Relaxed surfaces of YZn3P3 (P63/mmc)

Miller indices refer to the conventional cell with roughly a = 4.0 Å, c = 19.8 Å. A slab's termination, or an adsorbate's site, needn't be the most stable one. Unless it was free, the lattice is the bulk crystal's, which may come from another functional.

A (10-10) slab (18 P, 6 Y and 18 Zn atoms), relaxed in r2SCAN:
42
Lattice="3.9715 0 0 0 19.7971 0 0 0 26.7648" pbc="T T F"
P 1.997 4.992 7.33
Zn 1.997 2.89 8.301
Zn 1.997 7.062 8.294
Zn 0.012 4.922 8.643
P 0.012 1.692 8.806
P 0.012 8.316 8.795
Y 1.997 0.131 10.048
Y 1.997 9.812 10.003
P 0.012 4.984 11.044
P 0.012 11.614 11.011
P 0.012 18.218 10.998
Zn 0.012 2.553 11.098
Zn 0.012 7.338 11.052
Zn 0.012 14.034 11.448
Zn 1.997 17.324 12.014
P 1.997 14.897 12.102
Zn 1.997 4.791 12.236
P 1.997 8.239 12.213
P 1.997 1.757 12.287
Zn 1.997 12.362 12.255
Y 0.012 -0.001 13.357
Y 0.012 9.897 13.357
P 1.997 18.037 14.428
Zn 1.997 7.433 14.46
P 1.997 11.555 14.502
Zn 1.997 15.004 14.479
P 1.997 4.897 14.613
Zn 1.997 2.47 14.7
Zn 0.012 5.761 15.266
Zn 0.012 17.242 15.617
P 0.012 1.577 15.717
P 0.012 8.181 15.703
Zn 0.012 12.456 15.663
P 0.012 14.81 15.671
Y 1.997 9.982 16.712
Y 1.997 19.664 16.666
P 0.012 11.478 17.919
P 0.012 18.102 17.909
Zn 0.012 14.872 18.072
Zn 1.997 12.733 18.421
Zn 1.997 16.904 18.414
P 1.997 14.802 19.384

A (0001) slab (6 P, 2 Y and 6 Zn atoms), relaxed in r2SCAN with the first 6 atoms held:
14
Lattice="3.9715 0 0 -1.9858 3.4394 0 0 0 32.7019" pbc="T T F"
Zn 0 2.293 12.758
Zn 1.986 1.146 15.153
P 0 2.293 15.153
Zn 0 2.293 17.549
P 1.986 1.146 18.424
Y 0 0 20.103
Zn 1.986 1.146 7.997
P 0 2.293 8.309
Y 0 0 10.241
P 1.986 1.146 11.853
P 0 2.293 21.727
Zn 1.986 1.146 22.683
P 1.986 1.146 25.025
Zn 0 2.293 25.175

A (20-21) slab (36 P, 12 Y and 36 Zn atoms), relaxed in r2SCAN with the first 37 atoms held:
84
Lattice="3.9715 0 0 1.9858 39.7433 0 0 0 27.993" pbc="T T F"
Zn 3.972 36.703 11.777
P 3.972 11.137 11.857
P 1.986 1.176 12.143
Zn 3.972 14.395 12.14
Y 1.986 29.287 12.283
Zn 1.986 4.435 12.426
P 3.972 17.654 12.423
P 1.986 7.693 12.709
Zn 3.972 21.87 12.79
P 3.972 24.257 12.997
Zn 1.986 11.91 13.075
Y 1.986 39.148 13.14
Zn 3.972 26.643 13.204
P 1.986 14.296 13.283
Zn 1.986 16.682 13.49
P 3.972 30.86 13.571
P 1.986 20.899 13.856
Zn 3.972 34.118 13.854
Y 3.972 9.266 13.996
Zn 1.986 24.157 14.139
P 3.972 37.376 14.137
P 1.986 27.416 14.422
Zn 1.986 1.85 14.503
P 1.986 4.236 14.71
Zn 1.986 31.633 14.789
Zn 1.986 6.622 14.918
Y 3.972 19.128 14.853
P 1.986 34.019 14.996
Zn 1.986 36.405 15.203
P 1.986 10.839 15.284
P 3.972 0.879 15.569
Zn 1.986 14.098 15.567
Y 3.972 28.989 15.71
Zn 3.972 4.137 15.853
P 1.986 17.356 15.85
P 3.972 7.395 16.136
Zn 1.986 21.573 16.216
P 1.986 4.849 7.605
Zn 1.986 2.67 8.332
P 3.972 1.379 8.71
Zn 1.986 6.902 8.7
Zn 3.972 4.789 8.888
Y 3.972 29.639 9.065
P 3.972 8.07 9.286
P 1.986 24.489 9.265
Y 3.972 39.519 9.811
Zn 1.986 22.297 10.023
P 1.986 31.086 10.04
Zn 1.986 26.477 10.334
P 3.972 21.093 10.428
Zn 3.972 24.308 10.612
P 1.986 37.6 10.615
Y 1.986 9.531 10.694
Zn 1.986 35.152 10.814
P 3.972 27.698 10.892
Zn 3.972 2.136 11.043
P 3.972 4.526 11.274
Zn 3.972 31.859 11.37
P 3.972 34.235 11.429
Zn 3.972 6.969 11.466
Y 1.986 19.44 11.571
Zn 3.972 11.591 16.543
P 1.986 23.887 16.452
Y 3.972 38.806 16.458
P 3.972 13.987 16.707
Zn 1.986 26.62 16.713
P 1.986 30.598 16.927
Zn 3.972 16.437 16.951
Zn 3.972 24.875 17.132
P 3.972 20.542 17.245
Y 1.986 9.037 17.32
Zn 1.986 33.762 17.399
P 1.986 37.169 17.53
Zn 3.972 31.705 17.564
P 3.972 27.119 17.836
Zn 3.972 35.89 17.938
Y 1.986 18.845 18.15
P 3.972 10.448 18.702
P 3.972 33.733 18.696
Zn 3.972 13.85 19.102
Zn 1.986 11.643 19.303
P 3.972 17.126 19.281
Zn 1.986 15.893 19.671
P 1.986 13.674 20.38

A (10-11) slab (24 P, 8 Y and 24 Zn atoms), relaxed in r2SCAN with the first 23 atoms held:
56
Lattice="3.9715 0 0 1.9858 20.0936 0 0 0 29.1099" pbc="T T F"
Zn 3.972 6.451 11.859
P 1.986 0.673 12.018
Zn 1.986 3.895 12.578
P 3.972 10.621 12.583
Y 1.986 18.916 12.861
P 1.986 7.117 13.138
Zn 3.972 13.844 13.143
P 3.972 17.066 13.703
Zn 1.986 11.288 13.863
P 1.986 13.647 14.273
Zn 1.986 1.143 14.427
Y 3.972 8.575 14.555
Zn 1.986 16.007 14.683
P 1.986 3.503 14.837
Zn 1.986 5.862 15.247
P 3.972 0.084 15.407
Zn 3.972 3.306 15.967
P 1.986 10.033 15.972
Y 3.972 18.327 16.249
P 3.972 6.529 16.527
Zn 1.986 13.255 16.532
P 1.986 16.477 17.092
Zn 3.972 10.699 17.251
P 1.986 4.696 7.669
Y 3.972 9.727 8.038
Zn 1.986 2.479 8.321
P 3.972 1.185 8.615
Zn 1.986 6.658 8.855
Zn 3.972 4.481 8.993
P 1.986 11.103 9.137
Y 3.972 19.587 9.578
P 3.972 7.67 9.727
P 1.986 17.607 10.204
Zn 1.986 15.172 10.273
Zn 3.972 11.843 10.45
P 3.972 14.189 10.769
Zn 3.972 1.74 11.031
P 3.972 4.109 11.336
Y 1.986 9.166 11.27
Zn 3.972 16.733 11.372
P 3.972 13.075 17.715
Zn 3.972 0.486 17.964
Y 1.986 7.946 18.091
Zn 3.972 15.43 18.093
P 3.972 2.794 18.233
Zn 3.972 5.508 18.727
P 3.972 19.484 18.779
Zn 1.986 3.713 19.021
P 3.972 9.498 19.33
Y 1.986 17.704 19.534
P 1.986 5.846 19.954
Zn 3.972 12.646 20.049
Zn 1.986 10.542 20.073
P 3.972 15.941 20.48
Zn 1.986 14.669 20.79
P 1.986 12.443 21.386
